Relaxed structures: Mg3YRhNi7

In Mg3YRhNi7, one Rh atom in 4 was replaced by Co or Au. All runs used one cell of 48 atoms, in which the atoms and the lattice relaxed.

Mg3YRhNi7 (R3m), relaxed in r2SCAN:
{"group": "R3m", "cell": {"a": 4.829, "c": 24.504}, "sites": [["Mg", "3a", 0, 0, 0.1274], ["Mg", "3a", 0, 0, 0.4964], ["Mg", "3a", 0, 0, 0.6144], ["Ni", "3a", 0, 0, 0.8115], ["Ni", "9b", 0.1667, 0.3334, 0.8909], ["Ni", "9b", 0.1674, 0.3347, 0.399], ["Rh", "3a", 0, 0, 0.3104], ["Y", "3a", 0, 0, 0.0007]]}

Mg3YRhNi7 (R3m), relaxed in PBEsol:
{"group": "R3m", "cell": {"a": 4.82, "c": 24.324}, "sites": [["Mg", "3a", 0, 0, 0.3843], ["Mg", "3a", 0, 0, 0.5033], ["Mg", "3a", 0, 0, 0.8729], ["Ni", "3a", 0, 0, 0.1886], ["Ni", "9b", 0.0016, 0.5008, 0.935], ["Ni", "9b", 0.1669, 0.3337, 0.7755], ["Rh", "3a", 0, 0, 0.6895], ["Y", "3a", 0, 0, 0.9996]]}

Mg3YRhNi7 (R3m), relaxed in HSE06:
{"group": "R3m", "cell": {"a": 4.82, "c": 24.67}, "sites": [["Mg", "3a", 0, 0, 0.1278], ["Mg", "3a", 0, 0, 0.4959], ["Mg", "3a", 0, 0, 0.6139], ["Ni", "3a", 0, 0, 0.8115], ["Ni", "9b", 0.1671, 0.3342, 0.399], ["Ni", "9b", 0.1671, 0.3342, 0.8909], ["Rh", "3a", 0, 0, 0.3102], ["Y", "3a", 0, 0, 0.0013]]}

Co substituting for Rh in Mg3YRhNi7 (R3m), 1 in 4, spin-polarized, relaxed in r2SCAN:
{"group": "R3m", "cell": {"a": 9.696, "c": 24.276}, "sites": [["Co", "3a", 0, 0, 0.3112], ["Mg", "3a", 0, 0, 0.1287], ["Mg", "3a", 0, 0, 0.495], ["Mg", "3a", 0, 0, 0.6136], ["Mg", "9b", 0.0018, 0.5009, 0.6158], ["Mg", "9b", 0.1668, 0.3336, 0.8304], ["Mg", "9b", 0.1669, 0.3338, 0.4606], ["Ni", "3a", 0, 0, 0.8115], ["Ni", "9b", 0.0006, 0.5003, 0.8114], ["Ni", "9b", 0.083, 0.1659, 0.7322], ["Ni", "9b", 0.0831, 0.1663, 0.2274], ["Ni", "9b", 0.1665, 0.0833, 0.891], ["Ni", "9b", 0.1669, 0.0835, 0.3957], ["Ni", "18c", 0.0001, 0.2502, 0.5573], ["Ni", "18c", 0.0007, 0.2505, 0.0655], ["Rh", "9b", 0.0005, 0.5002, 0.3104], ["Y", "3a", 0, 0, 0.0009], ["Y", "9b", 0.1677, 0.3354, 0.3331]]}

Co substituting for Rh in Mg3YRhNi7 (R3m), 1 in 4, spin-polarized, relaxed in PBEsol:
{"group": "R3m", "cell": {"a": 9.645, "c": 24.146}, "sites": [["Co", "3a", 0, 0, 0.3105], ["Mg", "3a", 0, 0, 0.1282], ["Mg", "3a", 0, 0, 0.4957], ["Mg", "3a", 0, 0, 0.6158], ["Mg", "9b", 0.0003, 0.5002, 0.6167], ["Mg", "9b", 0.1668, 0.3335, 0.4602], ["Mg", "9b", 0.1668, 0.3337, 0.8305], ["Ni", "3a", 0, 0, 0.8113], ["Ni", "9b", 0.0001, 0.5, 0.8113], ["Ni", "9b", 0.0829, 0.1657, 0.7315], ["Ni", "9b", 0.0829, 0.1659, 0.2275], ["Ni", "9b", 0.1664, 0.0832, 0.8912], ["Ni", "9b", 0.1667, 0.0834, 0.3953], ["Ni", "18c", 0.0009, 0.2505, 0.065], ["Ni", "18c", 0.0834, 0.4165, 0.2243], ["Rh", "9b", 0.0003, 0.5002, 0.3105], ["Y", "3a", 0, 0, 0.0007], ["Y", "9b", 0.0012, 0.5006, 0.9998]]}

Au substituting for Rh in Mg3YRhNi7 (R3m), 1 in 4, relaxed in r2SCAN:
{"group": "R3m", "cell": {"a": 9.676, "c": 24.586}, "sites": [["Au", "3a", 0, 0, 0.3106], ["Mg", "3a", 0, 0, 0.1269], ["Mg", "3a", 0, 0, 0.4966], ["Mg", "3a", 0, 0, 0.6133], ["Mg", "9b", 0.0004, 0.5002, 0.1278], ["Mg", "9b", 0.0045, 0.5022, 0.6133], ["Mg", "9b", 0.1669, 0.3338, 0.8293], ["Ni", "3a", 0, 0, 0.8116], ["Ni", "9b", 0.0003, 0.5001, 0.8115], ["Ni", "9b", 0.0831, 0.1662, 0.7328], ["Ni", "9b", 0.0837, 0.1674, 0.2228], ["Ni", "9b", 0.1669, 0.0835, 0.8907], ["Ni", "9b", 0.1678, 0.0839, 0.4006], ["Ni", "18c", 0.0002, 0.2498, 0.5577], ["Ni", "18c", 0.0006, 0.2502, 0.0655], ["Rh", "9b", 0.0001, 0.5001, 0.3104], ["Y", "3a", 0, 0, 0.001], ["Y", "9b", 0.1689, 0.3379, 0.3347]]}

Au substituting for Rh in Mg3YRhNi7 (R3m), 1 in 4, relaxed in PBEsol:
{"group": "R3m", "cell": {"a": 9.656, "c": 24.403}, "sites": [["Au", "3a", 0, 0, 0.6894], ["Mg", "3a", 0, 0, 0.3852], ["Mg", "3a", 0, 0, 0.503], ["Mg", "3a", 0, 0, 0.8734], ["Mg", "9b", 0.0004, 0.5002, 0.5038], ["Mg", "9b", 0.1669, 0.3338, 0.2058], ["Mg", "9b", 0.1688, 0.3377, 0.7187], ["Ni", "3a", 0, 0, 0.1885], ["Ni", "9b", 0.0833, 0.1667, 0.1089], ["Ni", "9b", 0.0839, 0.1678, 0.5999], ["Ni", "9b", 0.166, 0.083, 0.2679], ["Ni", "9b", 0.1668, 0.3336, 0.5219], ["Ni", "9b", 0.1676, 0.0838, 0.7769], ["Ni", "18c", 0, 0.2497, 0.442], ["Ni", "18c", 0.0838, 0.4164, 0.6018], ["Rh", "9b", 0.1667, 0.3335, 0.0228], ["Y", "3a", 0, 0, 0.9993], ["Y", "9b", 0.0039, 0.5019, 0.9989]]}

Au substituting for Rh in Mg3YRhNi7 (R3m), 1 in 4, relaxed in HSE06:
{"group": "R3m", "cell": {"a": 9.665, "c": 24.724}, "sites": [["Au", "3a", 0, 0, 0.3109], ["Mg", "3a", 0, 0, 0.1274], ["Mg", "3a", 0, 0, 0.4956], ["Mg", "3a", 0, 0, 0.6123], ["Mg", "9b", 0.0004, 0.5002, 0.128], ["Mg", "9b", 0.0052, 0.5026, 0.6132], ["Mg", "9b", 0.167, 0.3341, 0.8289], ["Ni", "3a", 0, 0, 0.8116], ["Ni", "9b", 0.0004, 0.5002, 0.8115], ["Ni", "9b", 0.0833, 0.1665, 0.7329], ["Ni", "9b", 0.0835, 0.1671, 0.2232], ["Ni", "9b", 0.1673, 0.0836, 0.8908], ["Ni", "9b", 0.1679, 0.0839, 0.4004], ["Ni", "18c", 0.0004, 0.2499, 0.0655], ["Ni", "18c", 0.0006, 0.2499, 0.5576], ["Rh", "9b", 0.0002, 0.5001, 0.3103], ["Y", "3a", 0, 0, 0.0017], ["Y", "9b", 0.1694, 0.3388, 0.3352]]}
